Relaxed structures from a DFT study of gaseous phenol

They can include metastable forms and fragments. An ion may have rearranged or come apart. Learned potentials proposed many of the starting structures.

The cation of the molecule with SMILES Oc1ccccc1 (6 C, 6 H and 1 O atoms, charge +1, doublet), relaxed in ωB97X-D3(BJ):
13
pbc="F F F"
O 2.419 0.293 0.062
C 1.123 0.13 0.033
C 0.375 1.145 -0.663
C -0.99 1.033 -0.731
C -1.638 -0.071 -0.121
C -0.897 -1.075 0.57
C 0.467 -0.987 0.652
H 2.888 -0.414 0.541
H 0.925 1.973 -1.116
H -1.582 1.788 -1.254
H -2.727 -0.156 -0.177
H -1.425 -1.914 1.031
H 1.06 -1.745 1.174

The neutral form of the molecule with SMILES Oc1[c]cccc1 (6 C, 5 H and 1 O atoms, doublet), relaxed in ωB97X-D3(BJ):
12
pbc="F F F"
O 2.512 -0.593 -0.244
C 1.21 -0.214 -0.116
C 0.787 1.093 -0.026
C -0.51 1.507 0.105
C -1.491 0.513 0.153
C -1.115 -0.823 0.065
C 0.217 -1.193 -0.068
H 3.061 0.198 -0.26
H -0.772 2.558 0.169
H -2.535 0.787 0.257
H -1.875 -1.597 0.101
H 0.511 -2.235 -0.137

The cation of the molecule with SMILES Oc1[c]cccc1 (6 C, 5 H and 1 O atoms, charge +1, triplet), relaxed in ωB97X-D3(BJ):
12
pbc="F F F"
O 2.445 -0.584 -0.244
C 1.206 -0.219 -0.118
C 0.79 1.137 -0.017
C -0.485 1.548 0.115
C -1.46 0.523 0.154
C -1.102 -0.853 0.057
C 0.197 -1.235 -0.076
H 3.061 0.169 -0.262
H -0.765 2.592 0.191
H -2.506 0.793 0.26
H -1.887 -1.599 0.09
H 0.506 -2.271 -0.152

The anion of the molecule with SMILES Oc1[c]cccc1 (6 C, 5 H and 1 O atoms, charge -1, singlet), relaxed in ωB97X-D3(BJ):
12
pbc="F F F"
O 2.497 -0.594 -0.251
C 1.166 -0.198 -0.114
C 0.911 1.176 -0.035
C -0.452 1.467 0.101
C -1.467 0.497 0.154
C -1.132 -0.847 0.068
C 0.21 -1.207 -0.069
H 2.94 0.269 -0.256
H -0.769 2.512 0.174
H -2.51 0.792 0.261
H -1.901 -1.616 0.107
H 0.506 -2.252 -0.138
